Relaxed structures: I4/mmm In(101) on Pm-3m SmRh(111)

9 cells of In(101) on 4 of SmRh(111), with [1-1-1] along [10-1]; the film is strained by −1.1% and −1.7% in the plane and +2.5% along its normal. The learned potential PET-MAD placed the film on the substrate, for up to three pairs of terminations. DFT then relaxed up to 6 Å on each side of the interface, with the rest of the substrate held and the rest of the film rigid, and the same atoms of each slab alone.

The interface (In45Rh24Sm24), relaxed in r2SCAN+rVV10:
93
Lattice="9.8095 0 0 -4.9047 8.4952 0 0 0 38.4" pbc="T T F"
Sm 0 0.001 7.516
Sm 4.904 0.001 7.516
Sm -2.453 4.249 7.516
Sm 2.452 4.249 7.516
Rh -0.004 2.829 8.519
Rh 4.901 2.829 8.519
Rh -2.456 7.077 8.519
Rh 2.449 7.077 8.519
Sm 2.453 1.415 9.405
Sm 7.357 1.415 9.405
Sm 0 5.662 9.405
Sm 4.905 5.662 9.405
Rh 2.451 4.246 10.281
Rh 7.356 4.246 10.281
Rh -0.001 8.493 10.281
Rh 4.904 8.493 10.281
Sm 0.001 2.831 11.332
Sm 4.905 2.831 11.332
Sm -2.452 7.078 11.332
Sm 2.453 7.078 11.332
Rh 2.452 1.416 12.245
Rh 7.357 1.416 12.245
Rh 0 5.663 12.245
Rh 4.905 5.663 12.245
Sm 0.004 0.016 13.292
Sm 4.888 0.002 13.298
Sm 2.433 4.245 13.301
Sm -2.441 4.269 13.288
Rh 4.87 2.825 14.325
Rh 2.455 7.079 14.323
Rh 0.006 2.854 14.374
Rh -2.439 7.11 14.368
Sm 7.372 1.439 15.241
Sm 4.936 5.66 15.237
Sm 2.42 1.418 15.334
Sm 0.01 5.668 15.328
Rh 0.019 0.007 16.202
Rh 4.929 0.004 16.185
Rh -2.431 4.259 16.172
Rh 2.457 4.263 16.211
Sm 4.825 2.784 17.323
Sm 2.521 7.075 17.337
Sm -2.401 7.126 17.416
Sm 0.054 2.84 17.477
Rh 7.412 1.445 18.035
Rh 5.012 5.651 18.06
Rh 0.123 5.655 18.291
In 5.037 0.008 18.904
In 7.21 4.188 18.861
In 0.026 0.009 18.956
In 2.491 4.232 18.967
Rh 2.532 1.396 19.163
In 7.475 1.577 20.689
In 4.665 5.865 20.682
In 1.743 6.747 20.744
In 4.424 2.412 20.788
In -2.248 7.777 20.788
In -0.723 5.071 20.861
In 0.86 2.223 21.125
In 4.144 8.437 22.915
In 5.857 0.076 23.026
In 1.396 4.635 23.013
In 7.782 3.446 23.137
In -3.311 6.351 23.127
In 4.444 3.982 23.239
In 2.806 1.056 23.305
In 1.155 0.004 25.789
In 4.425 0.004 25.789
In 7.695 0.004 25.789
In -0.48 2.836 25.789
In 2.79 2.836 25.789
In 6.06 2.836 25.789
In -2.115 5.668 25.789
In 1.155 5.668 25.789
In 4.425 5.668 25.789
In 1.178 1.899 28.5
In 4.448 1.899 28.5
In 7.717 1.899 28.5
In -0.457 4.731 28.5
In 2.813 4.731 28.5
In 6.083 4.731 28.5
In -2.092 7.562 28.5
In 1.178 7.562 28.5
In 4.448 7.562 28.5
In -0.436 0.97 31.249
In 2.834 0.97 31.249
In 6.103 0.97 31.249
In -2.071 3.802 31.249
In 1.199 3.802 31.249
In 4.468 3.802 31.249
In -3.706 6.634 31.249
In -0.436 6.634 31.249
In 2.834 6.634 31.249

The strained slab of I4/mmm In(101) alone (In45), relaxed in r2SCAN+rVV10:
45
Lattice="9.8095 0 0 -4.9047 8.4952 0 0 0 24" pbc="T T F"
In 0.996 1.995 6.499
In 4.266 1.995 6.499
In 7.536 1.995 6.499
In -0.639 4.827 6.499
In 2.631 4.827 6.499
In 5.901 4.827 6.499
In -2.274 7.658 6.499
In 0.996 7.658 6.499
In 4.266 7.658 6.499
In -0.343 0.89 9.255
In 2.926 0.89 9.255
In 6.196 0.89 9.255
In -1.978 3.722 9.255
In 1.291 3.722 9.255
In 4.561 3.722 9.255
In -3.613 6.554 9.255
In -0.343 6.554 9.255
In 2.926 6.554 9.255
In 1.224 0 11.98
In 4.494 0 11.98
In 7.764 0 11.98
In -0.411 2.832 11.98
In 2.859 2.832 11.98
In 6.129 2.832 11.98
In -2.046 5.664 11.98
In 1.224 5.664 11.98
In 4.494 5.664 11.98
In 1.247 1.895 14.692
In 4.516 1.895 14.692
In 7.786 1.895 14.692
In -0.388 4.726 14.692
In 2.882 4.726 14.692
In 6.151 4.726 14.692
In -2.023 7.558 14.692
In 1.247 7.558 14.692
In 4.516 7.558 14.692
In -0.367 0.966 17.44
In 2.902 0.966 17.44
In 6.172 0.966 17.44
In -2.002 3.798 17.44
In 1.268 3.798 17.44
In 4.537 3.798 17.44
In -3.637 6.629 17.44
In -0.367 6.629 17.44
In 2.902 6.629 17.44

The interface (In45Rh24Sm24), relaxed in r2SCAN+rVV10:
93
Lattice="9.8095 0 0 -4.9047 8.4952 0 0 0 38.4" pbc="T T F"
Rh -0.003 2.824 7.512
Rh 4.902 2.824 7.512
Rh -2.456 7.072 7.512
Rh 2.449 7.072 7.512
Sm 2.451 1.412 7.988
Sm 7.356 1.412 7.988
Sm -0.001 5.66 7.988
Sm 4.903 5.66 7.988
Rh 0.001 0.001 9.018
Rh 4.906 0.001 9.018
Rh -2.451 4.249 9.018
Rh 2.453 4.249 9.018
Sm -0.001 2.83 10.051
Sm 4.904 2.83 10.051
Sm -2.453 7.078 10.051
Sm 2.451 7.078 10.051
Rh 2.449 1.415 10.953
Rh 7.354 1.415 10.953
Rh -0.003 5.663 10.953
Rh 4.902 5.663 10.953
Sm 0 0 11.899
Sm 4.905 0 11.899
Sm -2.452 4.248 11.899
Sm 2.452 4.248 11.899
Rh 0.017 2.834 13.04
Rh 4.873 2.829 13.046
Rh -2.458 7.125 13.044
Rh 2.443 7.09 12.956
Sm 7.355 1.49 13.9
Sm -0.056 5.651 13.898
Sm 4.946 5.654 13.904
Sm 2.441 1.434 13.986
Rh 4.89 0.024 14.943
Rh 0.009 0.024 14.986
Rh -2.457 4.268 14.995
Rh 2.459 4.269 14.952
Sm 2.456 7.114 15.717
Sm 0.062 2.817 16.002
Sm 4.859 2.815 16
Sm -2.456 7.16 16.005
Rh 7.356 1.47 16.783
Rh -0.015 5.677 16.762
Rh 4.941 5.682 16.793
Rh 2.463 1.39 17.293
Sm -2.424 4.274 17.906
Sm 2.479 4.609 17.917
Sm 0.257 8.349 17.938
Sm 4.626 8.364 17.979
In 0.791 2.441 19.418
In 4.12 2.403 19.494
In 7.238 1.656 19.608
In -0.149 5.619 19.617
In -2.448 7.908 19.562
In 5.056 5.566 19.652
In 2.466 7.105 20.108
In -2.351 4.266 21.209
In 2.414 4.233 21.319
In 4.909 0.1 21.387
In -0.428 0.993 21.715
In -3.862 7.048 22.283
In 2.568 1.421 22.916
In 6.767 1.852 23.099
In 0.117 3.715 23.131
In 4.83 4.313 23.052
In 2.686 7.075 23.079
In -1.104 6.548 23.195
In -1.264 2.788 25.703
In 2.006 2.788 25.703
In 5.276 2.788 25.703
In -2.898 5.619 25.703
In 0.371 5.619 25.703
In 3.641 5.619 25.703
In -4.533 8.451 25.703
In -1.264 8.451 25.703
In 2.006 8.451 25.703
In 0.394 1.85 28.415
In 3.664 1.85 28.415
In 6.934 1.85 28.415
In -1.241 4.682 28.415
In 2.029 4.682 28.415
In 5.299 4.682 28.415
In -2.876 7.513 28.415
In 0.394 7.513 28.415
In 3.664 7.513 28.415
In 2.05 0.921 31.163
In 5.32 0.921 31.163
In 8.589 0.921 31.163
In 0.415 3.753 31.163
In 3.685 3.753 31.163
In 6.955 3.753 31.163
In -1.22 6.585 31.163
In 2.05 6.585 31.163
In 5.32 6.585 31.163
